Relaxed structures from a DFT study of Ge on Si's site next to N on Si's site in Si (Fd-3m)

They can include metastable forms, forms that only their symmetry keeps from distorting, and reference structures, such as a clean host or a free molecule. Many lattices were held, and may come from another functional. Learned potentials proposed many of the starting structures, and made any amorphous part.

A supercell with the defect (1 Ge, 1 N and 214 Si atoms, charge -1), relaxed in r2SCAN:
216
Lattice="16.3327 0 0 0 0 16.3327 0 -16.3327 0" pbc="T T T"
Si 0.68 -15.656 0.68
Si 6.113 -15.662 0.682
Si 11.561 -15.653 0.695
Si 3.397 -12.942 0.679
Si 8.844 -12.932 0.683
Si 14.292 -12.922 0.695
Si 0.685 -10.2 0.691
Si 6.124 -10.212 0.678
Si 11.571 -10.206 0.683
Si 3.406 -7.492 0.658
Si 8.85 -7.486 0.677
Si 14.301 -7.473 0.682
Si 0.684 -4.762 0.671
Si 6.131 -4.768 0.658
Si 11.581 -4.757 0.677
Si 3.4 -2.045 0.672
Si 8.839 -2.046 0.688
Si 14.295 -2.041 0.679
Si 15.654 -14.296 2.047
Si 7.484 -11.572 2.044
Si 4.762 -8.854 2.035
Si 10.211 -8.845 2.043
Si 15.655 -8.841 2.047
Si 2.047 -6.136 2.021
Si 7.492 -6.124 2.035
Si 12.94 -6.111 2.05
Si 4.775 -3.409 2.021
Si 15.658 -3.403 2.041
Si 2.042 -0.686 2.041
Si 7.48 -0.685 2.047
Si 12.935 -0.682 2.047
Si 4.751 -14.302 2.05
Si 10.201 -14.291 2.053
Si 2.035 -11.6 2.056
Si 12.93 -11.562 2.053
Si 10.238 -3.396 2.056
Si 3.394 -15.669 3.422
Si 8.845 -15.662 3.415
Si 14.294 -15.656 3.409
Si 0.683 -12.979 3.449
Si 6.123 -12.942 3.404
Si 11.569 -12.931 3.411
Si 3.405 -10.233 3.397
Si 8.85 -10.212 3.403
Si 14.3 -10.207 3.414
Si 0.69 -7.487 3.402
Si 6.134 -7.497 3.394
Si 11.579 -7.485 3.403
Si 3.422 -4.785 3.371
Si 8.87 -4.768 3.397
Si 14.307 -4.756 3.42
Si 0.691 -2.053 3.408
Si 6.123 -2.054 3.404
Si 11.617 -2.045 3.447
Si 2.073 -3.433 4.733
Si 2.02 -14.382 4.848
Si 7.477 -14.302 4.776
Si 12.933 -14.294 4.769
Si 4.756 -11.598 4.772
Si 10.208 -11.57 4.771
Si 15.652 -11.583 4.775
Si 2.047 -8.868 4.752
Si 7.492 -8.854 4.765
Si 12.94 -8.838 4.776
Si 4.777 -6.138 4.75
Si 10.235 -6.118 4.771
Si 15.669 -6.121 4.766
Si 7.506 -3.409 4.753
Si 13.019 -3.383 4.846
Si 4.758 -0.7 4.77
Si 10.223 -0.681 4.775
Si 15.657 -0.686 4.769
Si 6.105 -15.669 6.134
Si 11.59 -15.664 6.14
Si 3.387 -12.966 6.139
Si 14.302 -12.951 6.139
Si 8.849 -12.942 6.13
Si 0.683 -10.217 6.127
Si 6.13 -10.233 6.122
Si 11.579 -10.211 6.13
Si 3.423 -7.52 6.104
Si 8.869 -7.492 6.121
Si 14.307 -7.47 6.133
Si 0.723 -4.775 6.114
Si 6.156 -4.785 6.105
Si 11.603 -4.751 6.138
Si 3.409 -2.083 6.118
Si 8.855 -2.045 6.127
Si 0.666 -15.796 6.255
Si 14.432 -2.032 6.253
Si 4.679 -14.382 7.507
Si 10.217 -14.296 7.491
Si 15.632 -14.331 7.517
Si 2.033 -11.589 7.495
Si 7.471 -11.6 7.492
Si 12.934 -11.578 7.491
Si 4.775 -8.868 7.48
Si 10.237 -8.833 7.492
Si 15.658 -8.847 7.486
Si 2.074 -6.155 7.453
Si 7.506 -6.136 7.48
Si 13.018 -6.044 7.503
Si 4.794 -3.433 7.455
Si 10.228 -3.394 7.494
Si 7.486 -0.686 7.486
Si 12.972 -0.66 7.517
Si 16.015 -3.286 7.604
Si 1.915 -1.042 7.613
N 1.137 -2.509 8.39
Si 8.848 -15.656 8.847
Si 6.079 -12.979 8.845
Si 3.4 -10.217 8.844
Si 8.836 -10.2 8.842
Si 14.294 -10.21 8.847
Si 0.691 -7.482 8.836
Si 6.125 -7.487 8.837
Si 11.616 -7.443 8.842
Si 3.413 -4.774 8.803
Si 8.856 -4.762 8.844
Si 6.12 -2.053 8.837
Si 3.273 -15.796 8.861
Si 14.271 -15.631 8.921
Si 0.673 -12.958 8.855
Si 11.549 -12.911 8.86
Si 14.43 -4.641 8.854
Si 11.595 -2.034 8.853
Si 1.922 -3.286 9.845
Ge 15.737 -0.742 10.124
Si 2.011 -14.331 10.228
Si 7.48 -14.296 10.206
Si 12.902 -14.262 10.223
Si 4.753 -11.583 10.208
Si 15.651 -11.576 10.209
Si 10.19 -11.55 10.21
Si 2.042 -8.847 10.202
Si 7.481 -8.841 10.205
Si 12.935 -8.841 10.206
Si 4.761 -6.121 10.19
Si 10.225 -6.113 10.207
Si 15.658 -6.119 10.202
Si 7.486 -3.403 10.202
Si 12.974 -3.369 10.224
Si 4.759 -0.686 10.203
Si 10.215 -0.679 10.208
Si 0.673 -4.641 11.431
Si 3.274 -2.031 11.428
Si 6.119 -15.656 11.566
Si 0.607 -15.631 11.589
Si 11.555 -15.638 11.583
Si 3.388 -12.951 11.558
Si 8.833 -12.922 11.568
Si 14.275 -12.914 11.585
Si 0.68 -10.21 11.566
Si 6.113 -10.207 11.56
Si 11.559 -10.192 11.569
Si 3.395 -7.469 11.553
Si 8.846 -7.473 11.559
Si 14.295 -7.481 11.565
Si 6.106 -4.755 11.553
Si 11.593 -4.747 11.555
Si 8.848 -2.041 11.565
Si 14.283 -1.964 11.578
Si 2.024 -6.044 12.842
Si 4.681 -3.383 12.841
Si 4.758 -14.294 12.927
Si 10.19 -14.284 12.937
Si 2.037 -11.578 12.926
Si 7.474 -11.562 12.93
Si 12.921 -11.547 12.938
Si 4.752 -8.838 12.92
Si 10.201 -8.833 12.93
Si 15.654 -8.841 12.925
Si 7.477 -6.111 12.919
Si 12.934 -6.117 12.926
Si 10.219 -3.395 12.923
Si 15.636 -3.369 12.886
Si 2.01 -0.66 12.889
Si 7.481 -0.682 12.925
Si 15.637 -14.261 12.959
Si 12.909 -0.665 12.951
Si 0.685 -7.443 14.244
Si 6.08 -2.045 14.243
Si 3.387 -15.664 14.27
Si 8.833 -15.653 14.299
Si 14.277 -15.638 14.305
Si 0.667 -12.911 14.312
Si 6.117 -12.931 14.291
Si 11.565 -12.926 14.295
Si 3.398 -10.211 14.281
Si 8.844 -10.206 14.289
Si 14.291 -10.193 14.301
Si 6.124 -7.485 14.281
Si 11.57 -7.477 14.29
Si 3.389 -4.751 14.257
Si 8.85 -4.757 14.279
Si 14.305 -4.747 14.268
Si 0.675 -2.034 14.264
Si 11.555 -2.028 14.306
Si 2.036 -14.296 15.643
Si 2.036 -8.833 15.623
Si 7.484 -8.845 15.649
Si 4.757 -6.118 15.625
Si 15.653 -6.113 15.636
Si 2.034 -3.394 15.632
Si 7.472 -3.396 15.622
Si 12.937 -3.396 15.641
Si 4.753 -0.681 15.637
Si 15.652 -0.679 15.645
Si 7.474 -14.291 15.659
Si 12.923 -14.284 15.67
Si 4.757 -11.57 15.652
Si 10.205 -11.566 15.655
Si 15.65 -11.55 15.671
Si 12.93 -8.833 15.659
Si 10.209 -6.116 15.651
Si 10.193 -0.678 15.667
